Relaxed structures: amorphous Y0.6Al0.4O1.09N0.27 on 4H-SiC

The learned potential PET-MAD made the insulator by melting and quenching. DFT then relaxed each cell, the stacks only partly.

A periodic stack with two interfaces, and hydrogen caps where the channel is cut (Al18C120H24N15O57Si120Y27), relaxed in r2SCAN:
381
Lattice="9.2284 5.328 0 -9.2284 5.328 0 0 0 46.1657" pbc="T T T"
Si -6.178 5.322 0.038
Si 3.072 5.37 0.023
Si -1.504 7.959 0.001
Si -3.084 5.335 0.093
Si 1.512 7.95 0.091
Si 0.019 5.309 0.158
C 7.675 4.438 0.542
C -3.097 1.797 0.555
C -0.025 1.789 0.563
C 3.085 1.789 0.557
C -1.545 4.421 0.644
C 1.554 4.421 0.633
C 4.622 4.444 0.559
C -3.068 7.12 0.598
C 1.519 9.751 0.644
C -4.626 4.456 0.653
C -0.014 7.085 0.709
C 3.065 7.121 0.676
Si -3.076 1.777 2.478
Si -0.006 1.782 2.478
Si 3.08 1.785 2.469
Si -4.618 4.442 2.527
Si -1.541 4.426 2.53
Si 1.547 4.428 2.514
Si 4.619 4.435 2.472
Si 7.682 4.44 2.482
Si -3.08 7.113 2.502
Si 3.077 7.106 2.535
Si 1.535 9.766 2.524
Si -0.005 7.103 2.561
C -1.538 0.888 3.142
C 1.538 0.888 3.142
C -6.152 3.552 3.142
C -3.076 3.552 3.142
C 0 3.552 3.142
C 3.076 3.552 3.142
C 6.152 3.552 3.142
C -4.614 6.216 3.142
C -1.538 6.216 3.142
C 1.538 6.216 3.142
C 4.614 6.216 3.142
C 0 8.88 3.142
Si -1.538 0.888 5.036
Si 1.538 0.888 5.036
Si -6.152 3.552 5.036
Si -3.076 3.552 5.036
Si 0 3.552 5.036
Si 3.076 3.552 5.036
Si 6.152 3.552 5.036
Si -4.614 6.216 5.036
Si -1.538 6.216 5.036
Si 1.538 6.216 5.036
Si 4.614 6.216 5.036
Si 0 8.88 5.036
C -3.076 1.776 5.666
C 0 1.776 5.666
C 3.076 1.776 5.666
C -7.69 4.44 5.666
C -4.614 4.44 5.666
C -1.538 4.44 5.666
C 1.538 4.44 5.666
C 4.614 4.44 5.666
C 7.69 4.44 5.666
C -3.076 7.104 5.666
C 0 7.104 5.666
C 3.076 7.104 5.666
Si -3.076 1.776 7.554
Si 0 1.776 7.554
Si 3.076 1.776 7.554
Si -7.69 4.44 7.554
Si -4.614 4.44 7.554
Si -1.538 4.44 7.554
Si 1.538 4.44 7.554
Si 4.614 4.44 7.554
Si 7.69 4.44 7.554
Si -3.076 7.104 7.554
Si 0 7.104 7.554
Si 3.076 7.104 7.554
C 0 0 8.178
C -4.614 2.664 8.178
C -1.538 2.664 8.178
C 1.538 2.664 8.178
C 4.614 2.664 8.178
C -6.152 5.328 8.178
C -3.076 5.328 8.178
C 0 5.328 8.178
C 3.076 5.328 8.178
C 6.152 5.328 8.178
C -1.538 7.992 8.178
C 1.538 7.992 8.178
Si 0 0 10.071
Si -4.614 2.664 10.071
Si -1.538 2.664 10.071
Si 1.538 2.664 10.071
Si 4.614 2.664 10.071
Si -6.152 5.328 10.071
Si -3.076 5.328 10.071
Si 0 5.328 10.071
Si 3.076 5.328 10.071
Si 6.152 5.328 10.071
Si -1.538 7.992 10.071
Si 1.538 7.992 10.071
C -3.076 1.776 10.702
C 0 1.776 10.702
C 3.076 1.776 10.702
C -7.69 4.44 10.702
C -4.614 4.44 10.702
C -1.538 4.44 10.702
C 1.538 4.44 10.702
C 4.614 4.44 10.702
C 7.69 4.44 10.702
C -3.076 7.104 10.702
C 0 7.104 10.702
C 3.076 7.104 10.702
H -3.076 1.776 11.772
H 0 1.776 11.772
H 3.076 1.776 11.772
H -7.69 4.44 11.772
H -4.614 4.44 11.772
H -1.538 4.44 11.772
H 1.538 4.44 11.772
H 4.614 4.44 11.772
H 7.69 4.44 11.772
H -3.076 7.104 11.772
H 0 7.104 11.772
H 3.076 7.104 11.772
H -3.076 1.776 15.632
H 0 1.776 15.632
H 3.076 1.776 15.632
H -7.69 4.44 15.632
H -4.614 4.44 15.632
H -1.538 4.44 15.632
H 1.538 4.44 15.632
H 4.614 4.44 15.632
H 7.69 4.44 15.632
H -3.076 7.104 15.632
H 0 7.104 15.632
H 3.076 7.104 15.632
C -3.076 1.776 16.702
C 0 1.776 16.702
C 3.076 1.776 16.702
C -7.69 4.44 16.702
C -4.614 4.44 16.702
C -1.538 4.44 16.702
C 1.538 4.44 16.702
C 4.614 4.44 16.702
C 7.69 4.44 16.702
C -3.076 7.104 16.702
C 0 7.104 16.702
C 3.076 7.104 16.702
Si 0 0 17.333
Si -4.614 2.664 17.333
Si -1.538 2.664 17.333
Si 1.538 2.664 17.333
Si 4.614 2.664 17.333
Si -6.152 5.328 17.333
Si -3.076 5.328 17.333
Si 0 5.328 17.333
Si 3.076 5.328 17.333
Si 6.152 5.328 17.333
Si -1.538 7.992 17.333
Si 1.538 7.992 17.333
C 0 0 19.227
C -4.614 2.664 19.227
C -1.538 2.664 19.227
C 1.538 2.664 19.227
C 4.614 2.664 19.227
C -6.152 5.328 19.227
C -3.076 5.328 19.227
C 0 5.328 19.227
C 3.076 5.328 19.227
C 6.152 5.328 19.227
C -1.538 7.992 19.227
C 1.538 7.992 19.227
Si -3.076 1.776 19.85
Si 0 1.776 19.85
Si 3.076 1.776 19.85
Si -7.69 4.44 19.85
Si -4.614 4.44 19.85
Si -1.538 4.44 19.85
Si 1.538 4.44 19.85
Si 4.614 4.44 19.85
Si 7.69 4.44 19.85
Si -3.076 7.104 19.85
Si 0 7.104 19.85
Si 3.076 7.104 19.85
C -3.076 1.776 21.738
C 0 1.776 21.738
C 3.076 1.776 21.738
C -7.69 4.44 21.738
C -4.614 4.44 21.738
C -1.538 4.44 21.738
C 1.538 4.44 21.738
C 4.614 4.44 21.738
C 7.69 4.44 21.738
C -3.076 7.104 21.738
C 0 7.104 21.738
C 3.076 7.104 21.738
Si -1.538 0.888 22.368
Si 1.538 0.888 22.368
Si -6.152 3.552 22.368
Si -3.076 3.552 22.368
Si 0 3.552 22.368
Si 3.076 3.552 22.368
Si 6.152 3.552 22.368
Si -4.614 6.216 22.368
Si -1.538 6.216 22.368
Si 1.538 6.216 22.368
Si 4.614 6.216 22.368
Si 0 8.88 22.368
C -1.538 0.888 24.262
C 1.538 0.888 24.262
C -6.152 3.552 24.262
C -3.076 3.552 24.262
C 0 3.552 24.262
C 3.076 3.552 24.262
C 6.152 3.552 24.262
C -4.614 6.216 24.262
C -1.538 6.216 24.262
C 1.538 6.216 24.262
C 4.614 6.216 24.262
C 0 8.88 24.262
Si -3.076 1.783 24.907
Si -0.004 1.768 24.906
Si -4.611 4.43 24.903
Si -1.536 4.442 24.899
Si 1.538 4.437 24.882
Si 4.622 4.436 24.903
Si 7.692 4.442 24.903
Si -6.15 7.104 24.897
Si -3.071 7.1 24.879
Si -0.004 7.112 24.88
Si 3.084 7.103 24.91
Si 1.528 9.76 24.874
C -3.06 7.082 26.739
C -3.065 1.804 26.8
C 0.003 1.758 26.833
C -4.615 4.412 26.814
C 1.534 4.436 26.759
C 4.637 4.425 26.791
C -1.521 4.455 26.81
C 7.698 4.452 26.793
C -6.148 7.092 26.813
C -0.008 7.133 26.764
C 3.094 7.09 26.836
C 1.518 9.741 26.754
Si -6.177 5.276 27.341
Si -1.516 2.689 27.421
Si 1.536 2.675 27.402
Si -3.086 5.322 27.431
Si 3.088 5.279 27.419
Si 0.027 5.375 27.359
Si -4.561 7.97 27.384
Si -1.576 8.014 27.42
Si 1.542 7.968 27.372
Si 6.165 5.345 27.454
Si 4.63 7.975 27.501
Si 0.006 10.627 27.457
O -6.38 5.139 28.974
O 3.045 5.18 29.017
O 0.123 5.579 29.006
O -4.419 7.779 29.013
O 1.518 2.696 29.053
O -1.526 2.766 29.113
O -3.143 5.353 29.062
N 6.254 5.507 29.131
N -1.636 8 29.148
O 1.452 7.984 29.082
O 4.753 7.891 29.202
O 0.125 10.484 29.154
Al -2.919 1.862 29.777
Al -0.168 7.172 29.926
Al -2.906 6.84 29.953
Al 1.507 9.598 29.993
Y -6.096 6.977 30.161
Y 0.216 3.899 30.452
Y 7.536 4.587 30.518
Y 3.333 6.113 30.829
O -1.339 6.251 31.006
O 0.272 8.565 31.127
O -6.773 5.026 31.361
O -4.043 6.937 31.407
O -2.556 1.508 31.524
O 1.604 5.173 31.634
O 1.758 2.159 31.826
N 4.552 4.689 32.163
Y -4.665 4.375 32.346
O -0.52 3.835 32.54
Al -3.89 8.348 32.592
Al 5.424 6.243 32.786
O 0.076 10.588 32.84
Al -7.484 5.911 32.882
N 4.15 7.604 32.882
Al -0.237 8.819 32.883
Y -1.078 5.889 33.055
N -2.122 8.64 33.108
Y 2.38 3.711 33.166
Y -0.828 1.963 33.477
O -6.237 4.837 33.808
O -3.07 4.966 33.796
O 4.195 2.531 33.864
N 0.569 7.515 33.913
O 6.59 6.044 34.164
N 1.436 1.863 34.52
Y 2.702 8.03 34.647
Al 6.749 4.29 34.753
O -1.411 3.062 35.313
Y -5.751 6.403 35.302
Al -2.382 4.545 35.376
Al -0.325 7.55 35.509
O -1.293 5.985 35.655
O -1.072 9.145 35.719
O 5.552 4.594 36.041
O 3.633 6.83 36.312
Y 6.034 6.858 36.352
O -3.57 4.009 36.543
Y 0.472 2.449 36.589
O -6.751 4.66 36.754
O 0.735 7.551 36.908
Y 3.523 4.516 37.026
O -5.473 7.267 37.309
O -1.239 1.212 37.369
N 1.272 4.217 37.554
Y 0.071 9.957 37.559
Y -0.335 5.778 37.917
Al -6.257 5.829 38.122
Y 2.737 8.053 38.176
Al -3.557 3.92 38.325
O 1.323 1.195 38.364
O 5.529 7.427 38.592
O -1.903 4.22 38.904
N -5.086 4.676 39.05
O -1.773 7.074 39.035
N 4.148 4.78 39.058
O 7.682 4.558 39.214
Y -3.334 8.627 39.244
O 1.125 9.018 39.189
Y -1.523 1.483 39.645
Y 1.54 3.729 39.784
O 0.743 6.006 39.844
Al 4.695 6.338 39.916
N 3.382 7.497 40.516
Y -0.382 8.366 40.474
Y -2.273 5.547 40.729
Al -5.277 4.001 40.813
O -0.014 2.491 40.919
O 6.052 6.235 41.09
Al 1.975 6.443 41.096
O -3.055 7.825 41.292
O 2.384 4.78 41.52
N -3.671 4.193 41.816
O -6.322 5.032 41.831
O -0.548 9.809 42.12
O 0.947 7.42 42.19
O -1.11 5.779 42.538
Y -3.564 2.173 43.02
Y -0.029 1.729 43.109
Y -2.54 9.069 43.134
Y -4.693 5.844 43.238
Y 1.484 9.469 43.224
Y 3.018 3.853 43.382
Al 0.042 6.83 43.659
Al -1.554 4.647 43.842
N -1.638 2.844 44.236
N -4.437 7.99 44.234
N 1.494 2.662 44.309
O 6.155 5.473 44.381
O -4.815 2.783 44.541
O -9.133 5.338 44.519
O -1.309 7.839 44.475
O -6.23 5.201 44.57
O -3.01 5.304 44.598
O 3.038 5.493 44.577
O 1.311 7.79 44.629
O -0.08 5.348 44.662
Si -1.569 2.675 46.04
Si 1.531 2.651 46.029
Si -4.583 7.997 45.983
Si 6.127 5.366 46.058
Si 0.008 0.005 46.156
Si 4.556 8.023 46.153

A periodic stack with two interfaces, and hydrogen caps where the channel is cut (Al18C120H24N15O57Si120Y27), relaxed in r2SCAN:
381
Lattice="9.2284 5.328 0 -9.2284 5.328 0 0 0 46.7508" pbc="T T T"
Si 6.153 5.331 0.007
Si -0.001 0.015 0.094
Si -1.54 2.653 0.058
Si 1.539 2.693 0.055
Si -6.138 5.342 0.07
Si -4.608 7.988 0.056
C -1.548 4.443 0.585
C 4.624 4.444 0.594
C -7.688 4.454 0.614
C 1.547 4.475 0.552
C 7.694 4.461 0.632
C -0.019 7.123 0.583
C 3.087 7.114 0.556
C 6.154 7.098 0.645
C 0.01 1.789 0.669
C 3.071 1.788 0.661
C -4.625 4.454 0.654
C -3.073 7.121 0.65
Si 0 1.781 2.543
Si 3.078 1.778 2.538
Si -7.688 4.439 2.526
Si -4.617 4.441 2.523
Si -1.539 4.443 2.49
Si 4.614 4.443 2.501
Si 7.689 4.441 2.522
Si 1.541 4.452 2.475
Si -3.071 7.105 2.515
Si -0.005 7.101 2.484
Si 3.077 7.099 2.476
Si 6.15 7.101 2.523
C -1.538 0.888 3.142
C 1.538 0.888 3.142
C -6.152 3.552 3.142
C -3.076 3.552 3.142
C 0 3.552 3.142
C 3.076 3.552 3.142
C 6.152 3.552 3.142
C -4.614 6.216 3.142
C -1.538 6.216 3.142
C 1.538 6.216 3.142
C 4.614 6.216 3.142
C 0 8.88 3.142
Si -1.538 0.888 5.036
Si 1.538 0.888 5.036
Si -6.152 3.552 5.036
Si -3.076 3.552 5.036
Si 0 3.552 5.036
Si 3.076 3.552 5.036
Si 6.152 3.552 5.036
Si -4.614 6.216 5.036
Si -1.538 6.216 5.036
Si 1.538 6.216 5.036
Si 4.614 6.216 5.036
Si 0 8.88 5.036
C -3.076 1.776 5.666
C 0 1.776 5.666
C 3.076 1.776 5.666
C -7.69 4.44 5.666
C -4.614 4.44 5.666
C -1.538 4.44 5.666
C 1.538 4.44 5.666
C 4.614 4.44 5.666
C 7.69 4.44 5.666
C -3.076 7.104 5.666
C 0 7.104 5.666
C 3.076 7.104 5.666
Si -3.076 1.776 7.554
Si 0 1.776 7.554
Si 3.076 1.776 7.554
Si -7.69 4.44 7.554
Si -4.614 4.44 7.554
Si -1.538 4.44 7.554
Si 1.538 4.44 7.554
Si 4.614 4.44 7.554
Si 7.69 4.44 7.554
Si -3.076 7.104 7.554
Si 0 7.104 7.554
Si 3.076 7.104 7.554
C 0 0 8.178
C -4.614 2.664 8.178
C -1.538 2.664 8.178
C 1.538 2.664 8.178
C 4.614 2.664 8.178
C -6.152 5.328 8.178
C -3.076 5.328 8.178
C 0 5.328 8.178
C 3.076 5.328 8.178
C 6.152 5.328 8.178
C -1.538 7.992 8.178
C 1.538 7.992 8.178
Si 0 0 10.071
Si -4.614 2.664 10.071
Si -1.538 2.664 10.071
Si 1.538 2.664 10.071
Si 4.614 2.664 10.071
Si -6.152 5.328 10.071
Si -3.076 5.328 10.071
Si 0 5.328 10.071
Si 3.076 5.328 10.071
Si 6.152 5.328 10.071
Si -1.538 7.992 10.071
Si 1.538 7.992 10.071
C -3.076 1.776 10.702
C 0 1.776 10.702
C 3.076 1.776 10.702
C -7.69 4.44 10.702
C -4.614 4.44 10.702
C -1.538 4.44 10.702
C 1.538 4.44 10.702
C 4.614 4.44 10.702
C 7.69 4.44 10.702
C -3.076 7.104 10.702
C 0 7.104 10.702
C 3.076 7.104 10.702
H -3.076 1.776 11.772
H 0 1.776 11.772
H 3.076 1.776 11.772
H -7.69 4.44 11.772
H -4.614 4.44 11.772
H -1.538 4.44 11.772
H 1.538 4.44 11.772
H 4.614 4.44 11.772
H 7.69 4.44 11.772
H -3.076 7.104 11.772
H 0 7.104 11.772
H 3.076 7.104 11.772
H -3.076 1.776 15.632
H 0 1.776 15.632
H 3.076 1.776 15.632
H -7.69 4.44 15.632
H -4.614 4.44 15.632
H -1.538 4.44 15.632
H 1.538 4.44 15.632
H 4.614 4.44 15.632
H 7.69 4.44 15.632
H -3.076 7.104 15.632
H 0 7.104 15.632
H 3.076 7.104 15.632
C -3.076 1.776 16.702
C 0 1.776 16.702
C 3.076 1.776 16.702
C -7.69 4.44 16.702
C -4.614 4.44 16.702
C -1.538 4.44 16.702
C 1.538 4.44 16.702
C 4.614 4.44 16.702
C 7.69 4.44 16.702
C -3.076 7.104 16.702
C 0 7.104 16.702
C 3.076 7.104 16.702
Si 0 0 17.333
Si -4.614 2.664 17.333
Si -1.538 2.664 17.333
Si 1.538 2.664 17.333
Si 4.614 2.664 17.333
Si -6.152 5.328 17.333
Si -3.076 5.328 17.333
Si 0 5.328 17.333
Si 3.076 5.328 17.333
Si 6.152 5.328 17.333
Si -1.538 7.992 17.333
Si 1.538 7.992 17.333
C 0 0 19.227
C -4.614 2.664 19.227
C -1.538 2.664 19.227
C 1.538 2.664 19.227
C 4.614 2.664 19.227
C -6.152 5.328 19.227
C -3.076 5.328 19.227
C 0 5.328 19.227
C 3.076 5.328 19.227
C 6.152 5.328 19.227
C -1.538 7.992 19.227
C 1.538 7.992 19.227
Si -3.076 1.776 19.85
Si 0 1.776 19.85
Si 3.076 1.776 19.85
Si -7.69 4.44 19.85
Si -4.614 4.44 19.85
Si -1.538 4.44 19.85
Si 1.538 4.44 19.85
Si 4.614 4.44 19.85
Si 7.69 4.44 19.85
Si -3.076 7.104 19.85
Si 0 7.104 19.85
Si 3.076 7.104 19.85
C -3.076 1.776 21.738
C 0 1.776 21.738
C 3.076 1.776 21.738
C -7.69 4.44 21.738
C -4.614 4.44 21.738
C -1.538 4.44 21.738
C 1.538 4.44 21.738
C 4.614 4.44 21.738
C 7.69 4.44 21.738
C -3.076 7.104 21.738
C 0 7.104 21.738
C 3.076 7.104 21.738
Si -1.538 0.888 22.369
Si 1.538 0.888 22.369
Si -6.152 3.552 22.369
Si -3.076 3.552 22.369
Si 0 3.552 22.369
Si 3.076 3.552 22.369
Si 6.152 3.552 22.369
Si -4.614 6.216 22.369
Si -1.538 6.216 22.369
Si 1.538 6.216 22.369
Si 4.614 6.216 22.369
Si 0 8.88 22.369
C -1.538 0.888 24.262
C 1.538 0.888 24.262
C -6.152 3.552 24.262
C -3.076 3.552 24.262
C 0 3.552 24.262
C 3.076 3.552 24.262
C 6.152 3.552 24.262
C -4.614 6.216 24.262
C -1.538 6.216 24.262
C 1.538 6.216 24.262
C 4.614 6.216 24.262
C 0 8.88 24.262
Si -3.066 1.769 24.892
Si -0.007 1.77 24.889
Si -7.688 4.441 24.876
Si -4.618 4.435 24.869
Si -1.535 4.433 24.89
Si 1.539 4.446 24.909
Si 4.611 4.44 24.913
Si -6.158 7.099 24.867
Si -3.068 7.106 24.888
Si -0.008 7.106 24.911
Si 3.08 7.09 24.912
Si -1.54 9.758 24.911
C -6.174 7.084 26.748
C -0.006 1.748 26.774
C -4.62 4.419 26.753
C -1.532 4.419 26.781
C 1.531 4.443 26.811
C 4.611 4.42 26.826
C -3.076 7.085 26.77
C -0.014 7.11 26.819
C 3.093 7.077 26.819
C 6.185 7.081 26.769
C -1.541 9.738 26.814
C 1.543 9.763 26.764
Si 1.514 2.657 27.344
Si -6.152 5.306 27.349
Si -3.073 5.295 27.316
Si -4.634 7.954 27.337
Si -4.563 2.637 27.369
Si -0.019 5.334 27.418
Si 6.163 5.313 27.423
Si 1.549 7.988 27.36
Si -0.008 10.628 27.394
Si -1.514 2.646 27.458
Si -1.571 7.973 27.546
Si 3.079 5.289 27.574
O -4.412 2.633 28.993
O 1.466 2.634 28.993
O -3.184 5.294 28.974
O -4.691 7.745 28.985
O 1.586 8.108 29.003
O 0.084 10.558 29.047
O -1.464 2.636 29.089
O 6.174 5.311 29.071
O -6.065 5.388 29.073
O -0.121 5.357 29.067
N 3.045 5.258 29.292
N -1.677 7.948 29.295
Al -4.558 6.106 29.738
Y 3.166 7.253 30.209
Y 1.487 0.954 30.3
Y -2.876 1.762 30.437
Y 5.729 3.603 30.447
Y 1.336 4.342 30.363
Y 0.07 8.713 30.421
Y -1.747 5.965 30.539
N -3.963 6.47 31.396
O -4.614 2.745 31.736
O 1.863 2.56 31.754
O 5.779 5.281 31.794
O 1.628 7.193 31.791
O -0.45 4.728 31.862
O -8.941 5.2 31.904
O -1.011 8.042 32.262
O -1.923 2.041 32.624
Y 0.215 2.446 33.182
Y -5.482 6.659 33.173
Al -0.406 9.477 33.215
Y -3.344 3.781 33.313
Al 6.291 5.985 33.314
Y 0.183 6.245 33.508
Y 2.955 7.884 33.503
O -5.332 4.611 34.007
O 5.133 7.034 34.2
O 0.965 9.065 34.246
N 7.341 4.697 34.255
O 1.831 1.622 34.541
O 0.377 4.095 34.469
N -4.32 7.662 34.617
N 2.068 6.262 34.723
Al -2.562 8.142 34.775
O -1.44 6.698 34.946
O -2.62 3.703 35.332
Y 2.533 3.96 35.494
Y -7.474 5.139 35.754
Al 7.45 4.882 36.117
Y -0.808 4.469 36.264
Y -3.965 2.296 36.366
Al 2.299 6.865 36.44
O 3.031 8.533 36.591
N -2.573 8.636 36.647
Y -4.047 6.663 36.68
O -0.244 0.197 36.802
O 3.774 5.806 36.775
O 3.601 2.858 37.209
O 1.177 4.062 37.163
O 6.514 6.002 37.169
O -2.147 5.606 37.679
O -6.121 5.656 37.687
N 1.055 6.803 37.773
Y -1.006 7.502 37.819
O -1.438 2.887 38.021
Y 4.962 4.436 38.04
Al -1.223 1.092 38.18
O -4.112 3.695 38.176
Al -5.853 3.956 38.261
Al 1.529 5.19 38.478
Al -2.51 4.149 38.694
Al -5.99 7.187 38.714
O -4.221 7.27 39.08
O 3.189 4.8 39.268
O 2.622 8.774 39.693
N 8.058 5.592 39.771
O -1.169 7.876 39.893
N 2.227 2.152 40.208
N 0.809 5.072 40.18
O -2.252 4.644 40.327
Y 1.148 7.539 40.53
Al 2.289 4.005 40.555
Al -1.343 9.44 40.877
Y -3.039 6.85 40.952
Al -0.683 4.826 41.14
Y -0.039 1.477 41.306
O -2.838 8.96 41.742
Al 3.022 1.879 41.869
O 0.056 8.977 41.904
O 3.073 3.757 42.176
O -0.27 3.533 42.286
O -1.327 6.039 42.308
O 1.672 6.61 42.591
N -4.615 6.769 42.594
O 7.73 6.17 42.721
O 1.666 1.155 42.766
Y 5.102 3.876 43.49
Y -0.228 7.525 43.631
Y 1.522 4.449 43.718
Y -1.804 4.354 43.91
Y 3.191 7.316 43.982
Al -4.616 6.251 44.322
Al 1.526 0.931 44.448
Al 7.675 6.169 44.395
N 3.257 5.305 44.863
N -0.109 5.365 44.915
O 0.031 0.174 45.12
O -1.512 2.46 45.148
O 1.522 2.56 45.137
O -4.443 2.759 45.12
O 6.283 5.325 45.082
N -3.267 5.391 45.054
O -6.203 5.513 45.097
O 1.507 8.086 45.085
O -1.66 8.171 45.088
O -4.674 7.87 45.152
Si 3.123 5.329 46.589
Si -0.027 5.355 46.619
Si -4.569 2.701 46.732
Si -3.107 5.355 46.719
Si -1.573 8.02 46.701
Si 1.522 8 46.736
